Relaxed point defects in MgHg3Te4 (P-43m)

Each is one defect in a periodic cell, named by the atoms that it adds and removes. Nearby atoms may have rearranged, and its site needn't be the most stable one. Unless it was free, the lattice is the bulk crystal's, which may come from another functional.

One interstitial Pd atom (Hg24Mg8PdTe32), relaxed in r2SCAN+rVV10 with the lattice free:
65
Lattice="12.9732 -0.0084 -0.0234 -0.0084 13.0024 0.0338 12.9414 13.0278 12.9911" pbc="T T T"
Hg 2.992 3.532 0.096
Hg 9.482 3.514 0.068
Hg 2.954 9.997 0.084
Hg 9.553 9.97 0.053
Te 5.001 4.839 1.568
Te 11.484 4.766 1.587
Te 8.224 7.995 1.568
Te 4.973 11.279 1.585
Te 11.44 11.364 1.612
Te 1.768 14.473 1.592
Te 8.101 14.587 1.641
Te 1.65 8.078 1.654
Hg 3.493 6.529 3.177
Hg 6.507 9.418 3.217
Hg 12.995 15.821 3.215
Hg 10.024 6.449 3.257
Hg 12.97 9.604 3.313
Hg 3.626 12.95 3.33
Hg 9.837 12.969 3.26
Hg 6.467 16.072 3.377
Te 14.327 5.037 4.56
Te 8.039 5.01 4.741
Te 7.947 11.433 4.735
Te 14.522 11.523 4.743
Te 11.252 8.228 5.016
Te 11.229 14.677 5.008
Te 17.743 8.231 5.062
Te 17.686 14.763 5.065
Pd 16.659 18.668 5.841
Mg 12.977 6.563 6.43
Mg 6.437 13.063 6.429
Mg 6.462 6.529 6.478
Hg 9.468 9.999 6.546
Mg 12.909 13.015 6.46
Hg 15.922 10.019 6.586
Hg 9.549 16.551 6.56
Hg 15.587 16.407 6.652
Te 8.206 14.534 8.029
Te 11.427 11.308 8.089
Te 17.919 11.366 8.067
Te 17.951 17.805 8.073
Te 11.447 17.896 8.122
Te 14.691 21.005 8.123
Te 8.111 21.091 8.139
Te 14.516 14.488 8.217
Hg 12.991 22.487 9.74
Hg 9.959 12.99 9.753
Hg 16.47 12.959 9.815
Hg 19.576 15.903 9.777
Hg 16.6 19.485 9.776
Hg 9.897 19.553 9.765
Hg 19.455 22.61 9.794
Hg 12.922 16.147 9.867
Te 14.453 11.486 11.204
Te 20.993 11.511 11.246
Te 20.959 17.976 11.196
Te 14.526 18.051 11.246
Te 24.186 14.72 11.515
Te 17.741 14.753 11.506
Te 24.249 21.209 11.515
Te 17.746 21.277 11.552
Mg 12.939 13.064 12.94
Mg 19.441 19.557 12.921
Mg 19.416 13.06 12.954
Mg 12.947 19.537 13
